Relaxed structures: Im-3m Fe(110) on P63/mmc Mg(0001)

9 cells of Fe(110) on 6 of Mg(0001), with [3-3-1] along [11-20]; the film is strained by +2.4% and −3.4% in the plane and +0.6% along its normal. The learned potential PET-MAD placed the film on the substrate, for up to three pairs of terminations. DFT then relaxed up to 6 Å on each side of the interface, with the rest of the substrate held and the rest of the film rigid, and the same atoms of each slab alone.

The interface (Fe54Mg30), relaxed in r2SCAN+rVV10:
84
Lattice="-6.2835 0 0 1.5709 -8.1625 0 0 0 36" pbc="T T F"
Mg -3.142 -7.255 6.525
Mg 0 -7.255 6.525
Mg -4.713 -4.534 6.525
Mg -1.571 -4.534 6.525
Mg -3.142 -1.814 6.525
Mg 0 -1.814 6.525
Mg -4.711 -6.35 9.142
Mg -1.57 -6.35 9.142
Mg -3.14 -3.629 9.142
Mg 0.001 -3.629 9.142
Mg -4.711 -0.908 9.142
Mg -1.57 -0.908 9.142
Mg -3.142 -7.256 11.739
Mg 0 -7.256 11.739
Mg -4.713 -4.535 11.739
Mg -1.571 -4.535 11.739
Mg -3.142 -1.814 11.739
Mg 0 -1.814 11.739
Mg -4.729 -6.334 14.332
Mg -1.585 -6.34 14.312
Mg -3.151 -3.619 14.315
Mg -0.014 -3.61 14.321
Mg -4.705 -0.893 14.331
Mg -1.566 -0.896 14.331
Mg -0.082 -7.269 16.932
Mg -3.191 -7.196 16.937
Mg -1.584 -4.594 16.907
Mg -4.723 -4.481 16.918
Mg -3.099 -1.892 16.939
Mg 0.06 -1.795 16.932
Fe -1.748 -6.379 19.226
Fe -4.647 -2.713 19.234
Fe -4.031 -5.503 19.281
Fe -0.053 -4.545 19.261
Fe -2.381 -3.622 19.271
Fe -2.842 -0.83 19.324
Fe -5.139 -0.107 19.317
Fe 0.537 -7.261 19.427
Fe -0.666 -1.85 19.409
Fe -3.807 -6.822 21.346
Fe -2.071 -5.01 21.314
Fe -4.332 -4.094 21.315
Fe -2.598 -2.284 21.341
Fe -1.544 -7.713 21.351
Fe 0.205 -5.891 21.364
Fe -0.326 -3.211 21.361
Fe -4.861 -1.389 21.35
Fe -0.846 -0.474 21.401
Fe 0.462 -7.264 23.402
Fe -1.809 -6.359 23.384
Fe -4.074 -5.452 23.382
Fe -0.06 -4.551 23.393
Fe -2.329 -3.651 23.381
Fe -4.595 -2.745 23.384
Fe -0.583 -1.841 23.401
Fe -2.853 -0.926 23.39
Fe -5.121 -0.016 23.39
Fe -1.543 -7.726 25.43
Fe -3.813 -6.819 25.43
Fe 0.202 -5.912 25.43
Fe -2.067 -5.005 25.43
Fe -4.336 -4.099 25.43
Fe -0.322 -3.192 25.43
Fe -2.591 -2.285 25.43
Fe -4.86 -1.378 25.43
Fe -0.845 -0.471 25.43
Fe 0.464 -7.273 27.46
Fe -1.805 -6.366 27.46
Fe -4.074 -5.459 27.46
Fe -0.06 -4.552 27.46
Fe -2.329 -3.645 27.46
Fe -4.598 -2.738 27.46
Fe -0.583 -1.831 27.46
Fe -2.853 -0.924 27.46
Fe -5.122 -0.017 27.46
Fe -1.543 -7.726 29.491
Fe -3.813 -6.819 29.491
Fe 0.202 -5.912 29.491
Fe -2.067 -5.005 29.491
Fe -4.336 -4.099 29.491
Fe -0.322 -3.192 29.491
Fe -2.591 -2.285 29.491
Fe -4.86 -1.378 29.491
Fe -0.845 -0.471 29.491

The strained slab of Im-3m Fe(110) alone (Fe54), relaxed in r2SCAN+rVV10:
54
Lattice="-6.2835 0 0 1.5709 -8.1625 0 0 0 24" pbc="T T F"
Fe 0.468 -7.274 6.925
Fe -1.801 -6.367 6.925
Fe -4.07 -5.46 6.925
Fe -0.056 -4.554 6.925
Fe -2.325 -3.647 6.925
Fe -4.594 -2.74 6.925
Fe -0.579 -1.833 6.925
Fe -2.849 -0.926 6.925
Fe -5.117 -0.019 6.925
Fe -1.54 -7.728 8.938
Fe -3.809 -6.821 8.938
Fe 0.206 -5.914 8.938
Fe -2.063 -5.007 8.938
Fe -4.332 -4.1 8.938
Fe -0.318 -3.193 8.938
Fe -2.587 -2.286 8.938
Fe -4.856 -1.379 8.938
Fe -0.841 -0.472 8.938
Fe 0.468 -7.274 10.978
Fe -1.801 -6.367 10.978
Fe -4.07 -5.46 10.978
Fe -0.056 -4.554 10.978
Fe -2.325 -3.647 10.978
Fe -4.594 -2.74 10.978
Fe -0.579 -1.833 10.978
Fe -2.849 -0.926 10.978
Fe -5.118 -0.019 10.978
Fe -1.54 -7.728 13.015
Fe -3.809 -6.821 13.015
Fe 0.206 -5.914 13.015
Fe -2.063 -5.007 13.015
Fe -4.332 -4.1 13.015
Fe -0.318 -3.193 13.015
Fe -2.587 -2.286 13.015
Fe -4.856 -1.379 13.015
Fe -0.841 -0.472 13.015
Fe 0.468 -7.274 15.046
Fe -1.801 -6.367 15.046
Fe -4.07 -5.46 15.046
Fe -0.056 -4.554 15.046
Fe -2.325 -3.647 15.046
Fe -4.594 -2.74 15.046
Fe -0.579 -1.833 15.046
Fe -2.849 -0.926 15.046
Fe -5.118 -0.019 15.046
Fe -1.54 -7.728 17.076
Fe -3.809 -6.821 17.076
Fe 0.206 -5.914 17.076
Fe -2.063 -5.007 17.076
Fe -4.332 -4.1 17.076
Fe -0.318 -3.193 17.076
Fe -2.587 -2.286 17.076
Fe -4.856 -1.379 17.076
Fe -0.841 -0.472 17.076
